Relaxed crystal structures

Y3AsS3 (Pm-3m), relaxed in r2SCAN:
{"group": "Pm-3m", "cell": {"a": 5.594}, "sites": [["Y", "3c", 0, 0.5, 0.5], ["As", "1b", 0.5, 0.5, 0.5], ["S", "3d", 0.5, 0, 0]]}

Os3As4S2 (P21/c), relaxed in r2SCAN:
{"group": "P2_1/c", "cell": {"a": 8.391, "b": 6.01, "c": 6.076, "beta": 94.25}, "sites": [["Os", "2a", 0, 0, 0], ["Os", "4e", 0.3568, -0.0044, 0.3644], ["As", "4e", 0.0669, 0.8694, 0.3825], ["As", "4e", 0.2728, 0.135, 0.9812], ["S", "4e", 0.3968, 0.8733, 0.7357]]}

Os3As2S4 (P21/c), relaxed in r2SCAN:
{"group": "P2_1/c", "cell": {"a": 8.434, "b": 5.847, "c": 5.955, "beta": 88.96}, "sites": [["Os", "2a", 0, 0, 0], ["Os", "4e", 0.3573, 0.9925, 0.3765], ["S", "4e", 0.075, 0.8691, 0.3628], ["As", "4e", 0.2734, 0.1307, 1.0028], ["S", "4e", 0.4, 0.8773, 0.7448]]}

Os3As2S4 (P21/c), relaxed in r2SCANh:
{"group": "P2_1/c", "cell": {"a": 8.397, "b": 5.829, "c": 5.925, "beta": 88.76}, "sites": [["Os", "2a", 0, 0, 0], ["Os", "4e", 0.3573, 0.9928, 0.3776], ["S", "4e", 0.0731, 0.8724, 0.3669], ["As", "4e", 0.2739, 0.1295, 0.0033], ["S", "4e", 0.3999, 0.8779, 0.7463]]}

ReAsS (Pmn21), relaxed in r2SCAN:
{"group": "Pmn2_1", "cell": {"a": 3.089, "b": 5.265, "c": 6.054}, "sites": [["Re", "2a", 0, 0.7309, 0], ["As", "2a", 0, 0.9277, 0.36], ["S", "2a", 0, 0.5745, 0.6281]]}

Os5As4S6 (P21/c), relaxed in r2SCAN:
{"group": "P2_1/c", "cell": {"a": 14.121, "b": 5.876, "c": 5.973, "beta": 98.13}, "sites": [["Os", "2a", 0, 0, 0], ["Os", "4e", 0.2151, 0.9922, 0.4551], ["Os", "4e", 0.3872, 0.0049, 0.7661], ["As", "4e", 0.165, 0.1308, 0.0633], ["As", "4e", 0.441, 0.873, 0.1592], ["S", "4e", 0.0451, 0.8687, 0.3789], ["S", "4e", 0.2399, 0.8759, 0.8334], ["S", "4e", 0.3622, 0.1255, 0.3906]]}

OsAsS (P21), relaxed in r2SCAN:
{"group": "P2_1", "cell": {"a": 5.996, "b": 5.945, "c": 6.096, "beta": 112.14}, "sites": [["Os", "2a", 0.2757, 0.005, 0.0527], ["Os", "2a", 0.7292, 1.0002, 0.4663], ["As", "2a", 0.1487, 0.6281, 0.1187], ["As", "2a", 0.3374, 0.3738, 0.9322], ["S", "2a", 0.8517, 0.3725, 0.3658], ["S", "2a", 0.6483, 0.6437, 0.581]]}

Os3As2S4 (P21/c), relaxed in r2SCAN:
{"group": "P2_1/c", "cell": {"a": 8.518, "b": 5.859, "c": 5.834, "beta": 100}, "sites": [["Os", "2a", 0, 0, 0], ["Os", "4e", 0.3423, 0.0063, 0.5829], ["S", "4e", 0.0745, 0.8851, 0.402], ["S", "4e", 0.2605, 0.1153, 0.9503], ["As", "4e", 0.4011, 0.8652, 0.225]]}

Ir2OsAs2S4 (P21/c), no spin, relaxed in r2SCAN:
{"group": "P2_1/c", "cell": {"a": 8.976, "b": 5.759, "c": 5.781, "beta": 104.74}, "sites": [["Os", "2a", 0, 0, 0], ["Ir", "4e", 0.3229, 0.0011, 0.6177], ["S", "4e", 0.0707, 0.8826, 0.4104], ["S", "4e", 0.2529, 0.1135, 0.9824], ["As", "4e", 0.4064, 0.8802, 0.2719]]}

Ir2OsAs2S4 (P21/c), no spin, relaxed in r2SCAN:
{"group": "P2_1/c", "cell": {"a": 8.721, "b": 5.762, "c": 5.923, "beta": 83.66}, "sites": [["Os", "2a", 0, 0, 0], ["Ir", "4e", 0.327, 1.0028, 0.3317], ["S", "4e", 0.064, 0.8759, 0.3616], ["S", "4e", 0.2621, 0.1173, 0.9629], ["As", "4e", 0.4019, 0.8796, 0.6951]]}

Os3As2S4 (P21), relaxed in r2SCAN:
{"group": "P2_1", "cell": {"a": 8.371, "b": 5.845, "c": 5.98, "beta": 89.25}, "sites": [["Os", "2a", 0.003, 0.0004, 0.7516], ["Os", "2a", 0.353, 0.9955, 0.1171], ["Os", "2a", 0.6529, 0, 0.3607], ["S", "2a", 0.0739, 0.8715, 0.1149], ["S", "2a", 0.9296, 0.1253, 0.3851], ["S", "2a", 0.2752, 0.1229, 0.7516], ["As", "2a", 0.3961, 0.8698, 0.4935], ["As", "2a", 0.7284, 0.8701, 0.7448], ["S", "2a", 0.6026, 0.1213, 0.0036]]}
